Relaxed surfaces of LaNaNi4In4 (P2/m)

Miller indices refer to the conventional cell with roughly a = 10.1 Å, b = 4.1 Å, c = 5.0 Å, beta = 103.5°. A slab's termination, or an adsorbate's site, needn't be the most stable one. Unless it was free, the lattice is the bulk crystal's, which may come from another functional.

A (100) slab (4 In, 1 La, 1 Na and 4 Ni atoms), relaxed in RPBE with the first 4 atoms held:
10
Lattice="4.1817 0 0 0 5.1426 0 0 0 24.2058" pbc="T T F"
Ni 0 4.018 10.284
Ni 2.091 2.724 10.582
In 2.091 0.159 11.32
La 0 2.73 12.865
Na 2.091 4.224 8.047
In 0 1.496 9.303
In 2.091 0.168 14.396
Ni 2.091 2.726 15.185
Ni 0 1.424 15.483
In 0 3.973 16.382

A (100) slab (4 In, 1 La, 1 Na and 4 Ni atoms), relaxed in RPBE with the first 6 atoms held:
10
Lattice="4.1817 0 0 0 5.1426 0 0 0 24.2058" pbc="T T F"
In 0 3.973 6.574
Ni 0 1.424 7.473
Ni 2.091 2.726 7.771
In 2.091 0.168 8.56
La 0 2.73 10.091
In 2.091 0.159 11.636
Ni 2.091 2.739 12.411
Ni 0 4.036 12.805
In 0 1.495 13.671
Na 2.091 4.227 14.97

A (100) slab with C added as an adsorbate (1 C, 8 In, 2 La, 2 Na and 8 Ni atoms), relaxed in RPBE with the first 12 atoms held:
21
Lattice="4.1817 5.1426 0 -4.1817 5.1426 0 0 0 24.2058" pbc="T T F"
Na -2.091 4.224 6.797
Na 2.091 4.224 6.797
In 0 1.496 8.053
In 0 6.638 8.053
Ni 0 4.018 9.034
Ni 0 9.161 9.034
Ni -2.091 2.724 9.332
Ni 2.091 2.724 9.332
In -2.091 5.302 10.07
In 2.091 5.302 10.07
La 0 2.73 11.615
La 0 7.872 11.615
In -2.172 5.215 13.162
In 2.172 5.215 13.162
Ni 0 1.496 14.027
Ni -1.817 7.819 14.098
Ni 1.817 7.819 14.098
Ni 0 6.071 14.301
C 0 7.863 14.38
In 0 3.687 15.255
In 0 9.807 15.845

A (100) slab with C added as an adsorbate (1 C, 8 In, 2 La, 2 Na and 8 Ni atoms), relaxed in RPBE with the first 12 atoms held:
21
Lattice="4.1817 5.1426 0 -4.1817 5.1426 0 0 0 24.2058" pbc="T T F"
In 0 3.973 6.574
In 0 9.115 6.574
Ni 0 1.424 7.473
Ni 0 6.567 7.473
Ni -2.091 2.726 7.771
Ni 2.091 2.726 7.771
In -2.091 5.31 8.56
In 2.091 5.31 8.56
La 0 2.73 10.091
La 0 7.872 10.091
In -2.091 5.302 11.636
In 2.091 5.302 11.636
Ni -1.829 2.697 12.566
Ni 1.829 2.697 12.566
Ni 0 9.07 12.614
C 0 2.683 12.813
Ni 0 4.47 12.903
In 0 6.846 13.826
In 0.002 0.923 14.256
Na -1.93 4.043 15.102
Na 1.932 4.046 15.101

A (100) slab (8 In, 2 La, 2 Na and 8 Ni atoms), relaxed in RPBE with the first 12 atoms held:
20
Lattice="4.1817 5.1426 0 -4.1817 5.1426 0 0 0 24.2058" pbc="T T F"
Na -2.091 4.224 6.797
Na 2.091 4.224 6.797
In 0 1.496 8.053
In 0 6.638 8.053
Ni 0 4.018 9.034
Ni 0 9.161 9.034
Ni -2.091 2.724 9.332
Ni 2.091 2.724 9.332
In -2.091 5.302 10.07
In 2.091 5.302 10.07
La 0 2.73 11.615
La 0 7.872 11.615
In -2.09 5.313 13.151
In 2.09 5.313 13.151
Ni -2.09 2.728 13.935
Ni 2.09 2.728 13.935
Ni 0 1.427 14.243
Ni 0 6.572 14.244
In 0 3.978 15.124
In 0 9.121 15.122

A (100) slab with O added as an adsorbate (8 In, 2 La, 2 Na, 8 Ni and 1 O atoms), relaxed in RPBE with the first 12 atoms held:
21
Lattice="4.1817 5.1426 0 -4.1817 5.1426 0 0 0 24.2058" pbc="T T F"
In 0 3.973 6.574
In 0 9.115 6.574
Ni 0 1.424 7.473
Ni 0 6.567 7.473
Ni -2.091 2.726 7.771
Ni 2.091 2.726 7.771
In -2.091 5.31 8.56
In 2.091 5.31 8.56
La 0 2.73 10.091
La 0 7.872 10.091
In -2.091 5.302 11.636
In 2.091 5.302 11.636
Ni -2.137 2.745 12.374
Ni 2.137 2.745 12.374
Ni 0 4.09 12.781
Ni 0 9.212 13.055
In 0 6.611 13.619
In 0 1.718 13.683
O 0 10.177 14.741
Na -2.051 4.308 15.056
Na 2.051 4.308 15.056

A (100) slab with O added as an adsorbate (8 In, 2 La, 2 Na, 8 Ni and 1 O atoms), relaxed in RPBE with the first 12 atoms held:
21
Lattice="4.1817 5.1426 0 -4.1817 5.1426 0 0 0 24.2058" pbc="T T F"
Na -2.091 4.224 6.797
Na 2.091 4.224 6.797
In 0 1.496 8.053
In 0 6.638 8.053
Ni 0 4.018 9.034
Ni 0 9.161 9.034
Ni -2.091 2.724 9.332
Ni 2.091 2.724 9.332
In -2.091 5.302 10.07
In 2.091 5.302 10.07
La 0 2.73 11.615
La 0 7.872 11.615
In -2.162 5.345 13.062
In 2.073 5.213 13.224
Ni -2.104 2.73 13.819
Ni -0.015 6.562 14.123
Ni 2.058 2.647 14.24
Ni -0.106 1.368 14.403
In 0.067 9.052 15.139
O 0.739 2.556 15.528
In -0.541 4.332 15.578
